Relaxed structures from a DFT study of the reaction SiH4(g) + Cl* → H* + SiH3Cl(g) (exchange with a surface group; the two bonds swap partners) at a surface Ge atom next to Ge on Cl-covered Si(001)-2×1

They can include metastable forms and reference structures, such as a clean host or a free molecule. Learned potentials proposed many of the starting structures, and made any amorphous part.

A slab (Cl16Ge2H36Si111), relaxed in r2SCAN+rVV10 with the first 64 atoms held:
165
Lattice="15.3748 0 0 0 15.3748 0 0 0 27.5" pbc="T T F"
H 1.922 0.789 6
H 5.766 0.789 6
H 9.609 0.789 6
H 13.453 0.789 6
H 1.922 3.055 6
H 5.766 3.055 6
H 9.609 3.055 6
H 13.453 3.055 6
H 1.922 4.633 6
H 5.766 4.633 6
H 9.609 4.633 6
H 13.453 4.633 6
H 1.922 6.899 6
H 5.766 6.899 6
H 9.609 6.899 6
H 13.453 6.899 6
H 1.922 8.476 6
H 5.766 8.476 6
H 9.609 8.476 6
H 13.453 8.476 6
H 1.922 10.742 6
H 5.766 10.742 6
H 9.609 10.742 6
H 13.453 10.742 6
H 1.922 12.32 6
H 5.766 12.32 6
H 9.609 12.32 6
H 13.453 12.32 6
H 1.922 14.586 6
H 5.766 14.586 6
H 9.609 14.586 6
H 13.453 14.586 6
Si 1.922 1.922 6.968
Si 5.766 1.922 6.968
Si 9.609 1.922 6.968
Si 13.453 1.922 6.968
Si 1.922 5.766 6.968
Si 5.766 5.766 6.968
Si 9.609 5.766 6.968
Si 13.453 5.766 6.968
Si 1.922 9.609 6.968
Si 5.766 9.609 6.968
Si 9.609 9.609 6.968
Si 13.453 9.609 6.968
Si 1.922 13.453 6.968
Si 5.766 13.453 6.968
Si 9.609 13.453 6.968
Si 13.453 13.453 6.968
Si 0 1.922 8.327
Si 3.844 1.922 8.327
Si 7.687 1.922 8.327
Si 11.531 1.922 8.327
Si 0 5.766 8.327
Si 3.844 5.766 8.327
Si 7.687 5.766 8.327
Si 11.531 5.766 8.327
Si 0 9.609 8.327
Si 3.844 9.609 8.327
Si 7.687 9.609 8.327
Si 11.531 9.609 8.327
Si 0 13.453 8.327
Si 3.844 13.453 8.327
Si 7.687 13.453 8.327
Si 11.531 13.453 8.327
Si 3.873 0 9.684
Si 7.656 0 9.683
Si 11.562 0 9.683
Si 15.345 0 9.684
Si 3.872 3.842 9.682
Si 7.657 3.843 9.684
Si 11.562 3.843 9.684
Si 15.346 3.843 9.682
Si 3.875 7.687 9.686
Si 7.66 7.687 9.688
Si 11.559 7.687 9.688
Si 15.343 7.687 9.686
Si 3.872 11.532 9.682
Si 7.657 11.531 9.684
Si 11.562 11.531 9.684
Si 15.346 11.532 9.682
Si 1.922 0 10.965
Si 9.609 0 10.961
Si 1.922 3.844 10.965
Si 9.609 3.843 10.964
Si 1.922 7.688 10.965
Si 9.61 7.687 10.977
Si 1.922 11.531 10.965
Si 9.609 11.531 10.965
Si 5.764 0 11.118
Si 13.454 0 11.118
Si 5.762 3.839 11.114
Si 13.456 3.84 11.115
Si 5.768 7.687 11.122
Si 13.45 7.687 11.122
Si 5.762 11.535 11.114
Si 13.455 11.535 11.115
Si 1.922 1.922 12.287
Si 9.608 1.92 12.285
Si 1.922 5.765 12.288
Si 9.61 5.759 12.297
Si 1.922 9.61 12.288
Si 9.61 9.615 12.297
Si 1.922 13.453 12.288
Si 9.609 13.455 12.284
Si 5.764 1.921 12.516
Si 13.455 1.92 12.515
Si 5.758 5.758 12.511
Si 13.46 5.758 12.512
Si 5.757 9.617 12.511
Si 13.459 9.617 12.513
Si 5.763 13.454 12.515
Si 13.454 13.454 12.516
Si 0.093 1.921 13.769
Si 3.75 1.922 13.769
Si 7.78 1.915 13.765
Si 11.438 1.914 13.763
Si 7.767 5.721 13.762
Si 11.451 5.722 13.765
Si 0.095 5.764 13.769
Si 3.749 5.765 13.771
Si 0.094 9.61 13.77
Si 3.749 9.61 13.771
Si 7.766 9.654 13.762
Si 11.451 9.653 13.766
Si 0.093 13.452 13.769
Si 3.75 13.453 13.769
Si 7.779 13.462 13.762
Si 11.438 13.46 13.764
Si 0.712 0 14.982
Si 3.131 0 14.982
Si 8.4 0 14.98
Si 10.818 0 14.979
Si 0.712 3.843 14.984
Si 3.131 3.842 14.984
Si 8.4 3.822 14.993
Si 10.82 3.82 14.991
Si 0.711 7.687 14.982
Si 3.13 7.688 14.984
Ge 8.355 7.687 14.995
Ge 10.859 7.687 15.002
Si 0.712 11.531 14.984
Si 3.131 11.532 14.985
Si 8.397 11.555 14.989
Si 10.817 11.554 14.992
Cl 0.009 0 16.916
Cl 3.835 0 16.917
Cl 7.694 -0.001 16.913
Cl 11.526 0 16.912
Cl 0.008 3.843 16.917
Cl 3.834 3.844 16.918
Cl 7.693 3.831 16.922
Cl 11.533 3.82 16.918
Cl 0.016 7.687 16.917
Cl 3.819 7.689 16.921
Cl 0.008 11.531 16.917
Cl 3.832 11.532 16.92
Cl 7.678 11.549 16.914
Cl 11.526 11.55 16.921
Cl 7.595 7.68 17.019
Cl 11.596 7.685 17.032
H 9.708 9.754 18.961
H 7.418 9.691 19.744
Si 8.824 9.37 20.085
H 8.951 7.919 20.351
H 9.213 10.124 21.301
